Relaxed crystal structures

WMoO3 (R-3), relaxed in r2SCAN+U:
{"group": "R-3", "cell": {"a": 5.221, "c": 15.247}, "sites": [["Mo", "6c", 0, 0, 0.3436], ["W", "6c", 0, 0, 0.1574], ["O", "18f", 0.3151, 0.0008, 0.2503]]}

AlMo3O6 (R-3), relaxed in r2SCAN+U:
{"group": "R-3", "cell": {"a": 5.058, "c": 29.912}, "sites": [["Mo", "6c", 0, 0, 0.073], ["Mo", "6c", 0, 0, 0.1715], ["Al", "6c", 0, 0, 0.3254], ["Mo", "6c", 0, 0, 0.418], ["O", "18f", 0.6894, 0.0016, 0.1226], ["O", "18f", 0.2965, 0.9779, 0.3688]]}

AlMo5O9 (P-3), relaxed in r2SCAN+U:
{"group": "P-3", "cell": {"a": 5.116, "c": 15.042}, "sites": [["Al", "2d", "1/3", "2/3", 0.0165], ["Mo", "2c", 0, 0, 0.143], ["Mo", "2c", 0, 0, 0.3374], ["Mo", "2d", "1/3", "2/3", 0.8324], ["Mo", "2d", "1/3", "2/3", 0.3175], ["Mo", "2d", "1/3", "2/3", 0.5096], ["O", "6g", 0.3714, 0.3564, 0.0702], ["O", "6g", 0.3088, 0.9973, 0.2409], ["O", "6g", 0.0184, 0.6654, 0.4136]]}

SrMoO2 (P4/mmm), relaxed in r2SCAN+U:
{"group": "P4/mmm", "cell": {"a": 4.205, "c": 3.344}, "sites": [["Sr", "1d", 0.5, 0.5, 0.5], ["Mo", "1a", 0, 0, 0], ["O", "2f", 0, 0.5, 0]]}

VMoO3 (R-3), relaxed in r2SCAN+U:
{"group": "R-3", "cell": {"a": 5.112, "c": 14.632}, "sites": [["Mo", "6c", 0, 0, 0.3459], ["V", "6c", 0, 0, 0.1529], ["O", "18f", 0.3138, 0.0105, 0.2461]]}

AlMo7O12 (R-3), relaxed in r2SCAN+U:
{"group": "R-3", "cell": {"a": 5.15, "c": 60.226}, "sites": [["Mo", "6c", 0, 0, 0.0354], ["Mo", "6c", 0, 0, 0.0838], ["Mo", "6c", 0, 0, 0.1642], ["Mo", "6c", 0, 0, 0.2119], ["Mo", "6c", 0, 0, 0.2916], ["Al", "6c", 0, 0, 0.3376], ["Mo", "6c", 0, 0, 0.4119], ["Mo", "6c", 0, 0, 0.4598], ["O", "18f", 0.3078, 0.9975, 0.0598], ["O", "18f", 0.6862, 0.0002, 0.188], ["O", "18f", 0.2946, 0.9763, 0.3158], ["O", "18f", 0.6861, -0.0015, 0.4359]]}

AlMo5O9 (P-3), relaxed in r2SCAN+U:
{"group": "P-3", "cell": {"a": 5.214, "c": 14.526}, "sites": [["Mo", "2d", "1/3", "2/3", 0.0108], ["Mo", "2c", 0, 0, 0.1611], ["Al", "2c", 0, 0, 0.3554], ["Mo", "2d", "1/3", "2/3", 0.8116], ["Mo", "2d", "1/3", "2/3", 0.3241], ["Mo", "2d", "1/3", "2/3", 0.5121], ["O", "6g", 0.3603, 0.3392, 0.0882], ["O", "6g", 0.2952, 0.0109, 0.2646], ["O", "6g", 0.0212, 0.6912, 0.4164]]}

AlMo5O9 (P2/c), relaxed in r2SCAN+U:
{"group": "P2/c", "cell": {"a": 22.59, "b": 5.302, "c": 5.577, "beta": 88.93}, "sites": [["Al", "4g", 0.0281, 0.7483, 0.0175], ["Mo", "4g", 0.1943, 0.7502, 0.9898], ["Mo", "4g", 0.3654, 0.7502, 0.0466], ["Mo", "4g", 0.5362, 0.7498, 0.9608], ["Mo", "4g", 0.7071, 0.7503, 0.0205], ["Mo", "4g", 0.8773, 0.7503, 0.9365], ["O", "4g", 0.9558, 0.5962, 0.0951], ["O", "4g", 0.1031, 0.8756, 0.9361], ["O", "4g", 0.2769, 0.6117, 0.1232], ["O", "4g", 0.4477, 0.8893, 0.8967], ["O", "4g", 0.6185, 0.6108, 0.0983], ["O", "4g", 0.7891, 0.8906, 0.8665], ["O", "2e", 0, 0.0416, 0.25], ["O", "4g", 0.1599, 0.4465, 0.7781], ["O", "4g", 0.3292, 0.0551, 0.2629], ["O", "2f", 0.5, 0.5551, 0.25]]}
